Relaxed crystal structures

K (Fm-3m), relaxed in r2SCAN:
{"group": "Fm-3m", "cell": {"a": 6.747}, "sites": [["K", "4a", 0, 0, 0]]}

KSn (C2/c), relaxed in r2SCAN:
{"group": "C2/c", "cell": {"a": 14.348, "b": 7.423, "c": 13.294, "beta": 115.83}, "sites": [["K", "8f", 0.36, 0.6668, 0.353], ["K", "8f", 0.6415, 0.9196, 0.4597], ["Sn", "8f", 0.4268, 0.1717, 0.3045], ["Sn", "8f", 0.5915, 0.4432, 0.3608]]}

CsKSn2 (C2/c), relaxed in r2SCAN:
{"group": "C2/c", "cell": {"a": 14.86, "b": 7.709, "c": 14.004, "beta": 114.96}, "sites": [["K", "8f", 0.3583, 0.6361, 0.346], ["Cs", "8f", 0.6436, 0.9188, 0.4733], ["Sn", "8f", 0.4207, 0.1636, 0.2887], ["Sn", "8f", 0.5797, 0.427, 0.3609]]}

CsKSn2 (C2/c), relaxed in r2SCAN:
{"group": "C2/c", "cell": {"a": 15.534, "b": 7.598, "c": 14.306, "beta": 120.47}, "sites": [["Cs", "8f", 0.3614, 0.6901, 0.357], ["K", "8f", 0.643, 0.9312, 0.4452], ["Sn", "8f", 0.4372, 0.1985, 0.3046], ["Sn", "8f", 0.5931, 0.4629, 0.357]]}

CsK2LiSn4 (Cmcm), relaxed in r2SCAN:
{"group": "Cmcm", "cell": {"a": 11.203, "b": 13.578, "c": 8.272}, "sites": [["Li", "4a", 0, 0, 0], ["Cs", "4c", 0, 0.5449, 0.25], ["K", "8g", 0.2928, 0.332, 0.25], ["Sn", "8f", 0, 0.2458, 0.0725], ["Sn", "8g", 0.1371, 0.0965, 0.25]]}

CsK3Sn4 (Cmcm), relaxed in r2SCAN:
{"group": "Cmcm", "cell": {"a": 10.974, "b": 19.457, "c": 7.985}, "sites": [["K", "4a", 0, 0, 0], ["Cs", "4c", 0, 0.617, 0.25], ["K", "8g", 0.27, 0.3083, 0.25], ["Sn", "8f", 0, 0.2302, 0.0643], ["Sn", "8g", 0.1394, 0.1269, 0.25]]}

CsKSn2 (P42/n), relaxed in r2SCAN:
{"group": "P4_2/n", "origin": 1, "cell": {"a": 9.262, "c": 9.399}, "sites": [["K", "4c", 0.25, 0.25, 0.25], ["Cs", "4e", 0, 0.5, 0.9094], ["Sn", "8g", 0.1348, 0.0865, 0.8862]]}

RbKSn2 (C2/c), relaxed in r2SCAN:
{"group": "C2/c", "cell": {"a": 14.555, "b": 7.539, "c": 13.59, "beta": 115.04}, "sites": [["K", "8f", 0.3597, 0.6539, 0.3498], ["Rb", "8f", 0.6432, 0.9184, 0.4662], ["Sn", "8f", 0.4235, 0.165, 0.2974], ["Sn", "8f", 0.5858, 0.4333, 0.3606]]}

RbKSn2 (C2/c), relaxed in r2SCAN:
{"group": "C2/c", "cell": {"a": 14.747, "b": 7.53, "c": 13.591, "beta": 117.05}, "sites": [["Rb", "8f", 0.3592, 0.677, 0.355], ["K", "8f", 0.6404, 0.9195, 0.4565], ["Sn", "8f", 0.432, 0.1802, 0.3068], ["Sn", "8f", 0.5926, 0.4479, 0.3581]]}

RbKSn2 (Cc), relaxed in r2SCAN:
{"group": "Cc", "cell": {"a": 14.63, "b": 7.555, "c": 13.543, "beta": 115.8}, "sites": [["Rb", "4a", 0.3595, 0.6735, 0.3524], ["K", "4a", 0.6392, 0.341, 0.646], ["K", "4a", 0.6408, 0.9269, 0.4601], ["Rb", "4a", 0.3566, 0.0876, 0.538], ["Sn", "4a", 0.4291, 0.1728, 0.3031], ["Sn", "4a", 0.573, 0.8271, 0.6966], ["Sn", "4a", 0.589, 0.4432, 0.3578], ["Sn", "4a", 0.41, 0.563, 0.6399]]}
